Relaxed structures: RbScGaF7

The Ga and Sc atoms of RbScGaF7 were arranged in different patterns on the sites that they share. All patterns used one cell of 20 atoms with 4 of these sites, and the atoms and the lattice relaxed.

RbScGaF7 (Immm), unstable to distortion according to a learned potential, relaxed in PBEsol (VASP):
{"group": "Immm", "cell": {"a": 6.351, "b": 7.893, "c": 10.704}, "sites": [["F", "2b", 0, 0.5, 0.5], ["F", "2c", 0, 0, 0.5], ["F", "8l", 0, 0.24, 0.3039], ["F", "8m", 0.1862, 0, 0.1505], ["F", "8m", 0.1961, 0.5, 0.1458], ["Ga", "4i", 0, 0, 0.313], ["Rb", "4g", 0, 0.2473, 0], ["Sc", "4j", 0, 0.5, 0.3075]]}

RbScGaF7 (Imma), unstable to distortion according to a learned potential, relaxed in PBEsol (VASP):
{"group": "Imma", "cell": {"a": 6.361, "b": 7.895, "c": 10.65}, "sites": [["F", "4e", 0, 0.25, 0.0066], ["F", "8h", 0, 0.009, 0.1975], ["F", "8i", 0.188, 0.25, 0.6463], ["F", "8i", 0.192, 0.25, 0.3511], ["Ga", "4e", 0, 0.25, 0.1935], ["Rb", "4b", 0, 0, 0.5], ["Sc", "4e", 0, 0.25, 0.8121]]}
